Relaxed structures: LiCu2VSe4

In LiCu2VSe4, a fraction x of the Se atoms was replaced by S. Every composition used one cell of 8 atoms with 4 of these sites, and the atoms and the lattice relaxed.

LiCu2VSe4 (P-42m), relaxed in LDA (our DFT code):
{"group": "P-42m", "cell": {"a": 5.402, "c": 5.952}, "sites": [["Cu", "2f", 0, 0.5, 0.5], ["Li", "1a", 0, 0, 0], ["Se", "4n", 0.2449, 0.2449, 0.272], ["V", "1c", 0, 0, 0.5]]}

LiCu2VSe3S (Cm), relaxed in PBEsol (VASP):
{"group": "Cm", "cell": {"a": 7.777, "b": 7.621, "c": 6.067, "beta": 92.46}, "sites": [["Cu", "4b", 0.2505, 0.2466, 0.4953], ["Li", "2a", 0.0042, 0, 0.0038], ["S", "2a", 0.2248, 0, 0.2942], ["Se", "2a", 0.2551, 0.5, 0.2658], ["Se", "4b", 0.0072, 0.2477, 0.7232], ["V", "2a", 0.0005, 0, 0.4992]]}

LiCu2VSe3S (Cm), relaxed in r2SCAN (our DFT code):
{"group": "Cm", "cell": {"a": 7.853, "b": 7.712, "c": 6.123, "beta": 92.02}, "sites": [["Cu", "4b", 0.2503, 0.2463, 0.495], ["Li", "2a", 0.0062, 0, 0.0042], ["S", "2a", 0.2239, 0, 0.2956], ["Se", "2a", 0.2582, 0.5, 0.2687], ["Se", "4b", 0.0054, 0.2446, 0.7213], ["V", "2a", 0.0002, 0, 0.4991]]}

LiCu2VSe3S (Cm), relaxed in LDA (our DFT code):
{"group": "Cm", "cell": {"a": 7.651, "b": 7.504, "c": 5.898, "beta": 92.97}, "sites": [["Cu", "4b", 0.2511, 0.2467, 0.4952], ["Li", "2a", 0.001, 0, 0.0034], ["S", "2a", 0.2261, 0, 0.29], ["Se", "2a", 0.2514, 0.5, 0.2607], ["Se", "4b", 0.0093, 0.25, 0.728], ["V", "2a", 0.0007, 0, 0.4994]]}

LiCu2VSe2S2 (P2), relaxed in PBEsol (VASP):
{"group": "P2", "cell": {"a": 5.396, "b": 5.396, "c": 6.008, "beta": 93.02}, "sites": [["Cu", "1b", 0, 0.506, 0.5], ["Cu", "1d", 0.5, 0.9916, 0.5], ["Li", "1a", 0, 0.9885, 0], ["S", "2e", 0.2248, 0.7641, 0.2938], ["Se", "2e", 0.2558, 0.2431, 0.7338], ["V", "1b", 0, 0.9995, 0.5]]}

LiCu2VSe2S2 (P2), relaxed in r2SCAN (our DFT code):
{"group": "P2", "cell": {"a": 5.454, "b": 5.453, "c": 6.063, "beta": 92.68}, "sites": [["Cu", "1b", 0, 0.5064, 0.5], ["Cu", "1d", 0.5, 0.9918, 0.5], ["Li", "1a", 0, 0.986, 0], ["S", "2e", 0.2241, 0.7669, 0.2952], ["Se", "2e", 0.2514, 0.2411, 0.7315], ["V", "1b", 0, 0.9997, 0.5]]}

LiCu2VSe2S2 (P2), relaxed in LDA (our DFT code):
{"group": "P2", "cell": {"a": 5.314, "b": 5.312, "c": 5.847, "beta": 93.36}, "sites": [["Cu", "1b", 0, 0.5051, 0.5], ["Cu", "1d", 0.5, 0.9918, 0.5], ["Li", "1a", 0, 0.9914, 0], ["S", "2e", 0.2256, 0.7614, 0.2898], ["Se", "2e", 0.2597, 0.2449, 0.7389], ["V", "1b", 0, 0.9993, 0.5]]}

LiCu2VSeS3 (Cm), relaxed in LDA (our DFT code):
{"group": "Cm", "cell": {"a": 7.382, "b": 7.527, "c": 5.789, "beta": 92.57}, "sites": [["Cu", "4b", 0.251, 0.2467, 0.5049], ["Li", "2a", 0.0038, 0, 0.9968], ["S", "2a", 0.2367, 0, 0.2904], ["S", "4b", 0.0073, 0.234, 0.7205], ["Se", "2a", 0.2422, 0.5, 0.2612], ["V", "2a", 0.0005, 0, 0.5007]]}

LiCu2VS4 (P-42m), relaxed in HSE06 (our DFT code):
{"group": "P-42m", "cell": {"a": 5.429, "c": 5.995}, "sites": [["Cu", "2f", 0, 0.5, 0.5], ["Li", "1a", 0, 0, 0], ["S", "4n", 0.2281, 0.2281, 0.2876], ["V", "1c", 0, 0, 0.5]]}

LiCu2VS4 (P-42m), relaxed in PBEsol (VASP):
{"group": "P-42m", "cell": {"a": 5.308, "c": 5.897}, "sites": [["Cu", "2f", 0, 0.5, 0.5], ["Li", "1a", 0, 0, 0], ["S", "4n", 0.2365, 0.2365, 0.2844], ["V", "1c", 0, 0, 0.5]]}

LiCu2VS4 (P-42m), relaxed in r2SCAN (our DFT code):
{"group": "P-42m", "cell": {"a": 5.361, "c": 5.941}, "sites": [["Cu", "2f", 0, 0.5, 0.5], ["Li", "1a", 0, 0, 0], ["S", "4n", 0.2345, 0.2345, 0.2855], ["V", "1c", 0, 0, 0.5]]}

LiCu2VS4 (P-42m), relaxed in LDA (our DFT code):
{"group": "P-42m", "cell": {"a": 5.23, "c": 5.737}, "sites": [["Cu", "2f", 0, 0.5, 0.5], ["Li", "1a", 0, 0, 0], ["S", "4n", 0.2388, 0.2388, 0.28], ["V", "1c", 0, 0, 0.5]]}
